Relaxed point defects in VCuCs2Te4 (Fddd)

Each is one defect in a periodic cell, named by the atoms that it adds and removes. Nearby atoms may have rearranged, and its site needn't be the most stable one. Unless it was free, the lattice is the bulk crystal's, which may come from another functional.

One Cu vacancy (Cs16Cu7Te32V8), relaxed in r2SCAN+rVV10:
63
Lattice="11.9995 0 0 0 15.1212 0 0 -22.6818 13.1408" pbc="T T T"
Cs 2.225 -1.955 1.488
Cs 8.281 -1.884 1.458
Cs 5.219 5.664 1.458
Cs 11.275 5.736 1.488
Te 5.304 0.444 1.829
Te 11.311 0.446 1.827
Te 2.188 3.334 1.827
Te 8.195 3.337 1.829
Te 8.256 7.953 1.844
Te 5.243 10.948 1.844
Te 2.321 8.093 1.873
Te 11.178 10.808 1.873
V 3.816 -5.67 3.285
Cu 6.75 -5.67 3.285
V 9.684 -5.67 3.285
V 0.75 1.89 3.285
Cu 3.748 1.89 3.285
V 6.75 1.89 3.285
Cu 9.751 1.89 3.285
Te 5.243 -7.168 4.726
Te 11.178 -7.028 4.698
Te 2.321 -4.313 4.698
Te 8.256 -4.173 4.726
Te 2.188 0.446 4.744
Te 8.195 0.444 4.741
Te 5.304 3.337 4.741
Te 11.311 3.334 4.744
Cs 11.275 -1.955 5.082
Cs 5.219 -1.884 5.112
Cs 2.225 5.736 5.082
Cs 8.281 5.664 5.112
Cs 3.747 -13.226 8.033
Cs 9.753 -13.237 8.033
Cs 0.75 -5.67 7.996
Cs 6.75 -5.67 7.972
Te 0.702 -10.896 8.399
Te 6.702 -10.903 8.409
Te 3.816 -8.013 8.39
Te 9.817 -8.007 8.395
Te 3.682 -3.334 8.395
Te 9.683 -3.328 8.39
Te 0.798 -0.445 8.399
Te 6.797 -0.437 8.409
V 2.243 -17.011 9.856
Cu 5.238 -17.011 9.856
V 8.241 -17.011 9.856
Cu 11.241 -17.011 9.856
Cu 2.259 -9.451 9.856
V 5.258 -9.451 9.856
Cu 8.261 -9.451 9.856
V 11.257 -9.451 9.856
Te 0.798 -18.456 11.312
Te 6.797 -18.464 11.302
Te 3.682 -15.568 11.316
Te 9.683 -15.574 11.321
Te 3.816 -10.888 11.321
Te 9.817 -10.894 11.316
Te 0.702 -8.006 11.312
Te 6.702 -7.998 11.302
Cs 0.75 -13.231 11.715
Cs 6.75 -13.231 11.739
Cs 3.747 -5.676 11.679
Cs 9.753 -5.665 11.679
